Relaxed point defects in ZrNb5C4 (C2/m)

Each is one defect in a periodic cell, named by the atoms that it adds and removes. Nearby atoms may have rearranged, and its site needn't be the most stable one. Unless it was free, the lattice is the bulk crystal's, which may come from another functional.

One interstitial C atom (C33Nb40Zr8), relaxed in r2SCAN with the lattice free:
81
Lattice="13.8535 0 0.0628 -12.268 -6.3342 -6.2224 -12.268 6.3342 -6.2224" pbc="T T T"
C -22.317 -0.002 -11.916
Nb -20.138 -0.002 -11.503
C -11.06 -1.585 -10.799
C -17.949 -0.002 -10.8
C -11.06 1.581 -10.799
Nb -8.913 -1.539 -10.362
Nb -15.79 -0.002 -10.411
Nb -8.913 1.536 -10.362
Nb -18.415 -1.578 -9.346
Nb -11.367 -0.002 -9.3
Nb -18.415 1.574 -9.346
C -9.291 -0.002 -8.801
Nb -14.065 -1.588 -8.251
Nb -14.065 1.584 -8.251
Nb -7.132 -3.192 -8.219
Nb -7.174 -0.002 -8.202
Nb -7.132 3.188 -8.219
C -11.928 -1.584 -7.869
C -11.928 1.58 -7.869
C -4.973 -3.17 -7.818
C -4.939 -0.002 -7.817
C -4.973 3.166 -7.818
Nb -9.725 -4.732 -7.169
Nb -9.704 -1.534 -7.211
Nb -9.704 1.531 -7.211
Nb -9.725 4.728 -7.169
Nb -2.804 -3.169 -7.14
Nb -2.794 -0.002 -7.136
Nb -2.804 3.165 -7.14
C -7.556 -4.755 -6.76
C -7.556 4.751 -6.76
C -0.623 -3.169 -6.732
C -7.544 -1.596 -6.746
C -0.615 -0.002 -6.733
C -7.544 1.592 -6.746
C -0.623 3.165 -6.732
Zr -5.336 -4.753 -6.198
Zr -12.248 -3.166 -6.244
Zr -5.33 -1.584 -6.205
Zr -12.259 -0.002 -6.226
Zr -5.33 1.581 -6.205
Zr -12.248 3.162 -6.244
Zr -5.336 4.749 -6.198
C -10.032 -3.171 -5.676
C -10.032 -0.002 -5.665
C -10.032 3.167 -5.676
C -3.118 -4.751 -5.648
C -3.113 -1.586 -5.646
C -3.113 1.582 -5.646
C -3.118 4.747 -5.648
Nb -7.879 -3.176 -5.269
Nb -7.879 3.172 -5.269
Nb -0.94 -4.748 -5.239
Nb -0.94 -1.587 -5.242
Nb -7.854 -0.002 -5.237
Nb -0.94 1.583 -5.242
Nb -0.94 4.744 -5.239
C -5.681 -3.172 -4.579
C 1.239 -1.583 -4.563
C -5.675 -0.002 -4.578
C 1.239 1.579 -4.563
C -5.681 3.168 -4.579
Nb -3.526 -3.169 -4.188
Nb 3.404 -1.609 -4.167
Nb -3.525 -0.002 -4.191
Nb 3.404 1.605 -4.167
Nb -3.526 3.165 -4.188
Nb 0.819 -3.134 -3.093
Nb -6.13 -1.589 -3.124
Nb 0.814 -0.002 -3.094
Nb -6.13 1.586 -3.124
Nb 0.819 3.13 -3.093
Nb -1.813 -1.59 -2.032
Nb 5.132 -0.002 -1.994
Nb -1.813 1.586 -2.032
C 0.349 -1.585 -1.646
C 7.287 -0.002 -1.597
C 0.349 1.581 -1.646
Nb 9.465 -0.002 -0.916
C 11.639 -0.002 -0.509
Zr -0.002 -0.002 -0.047
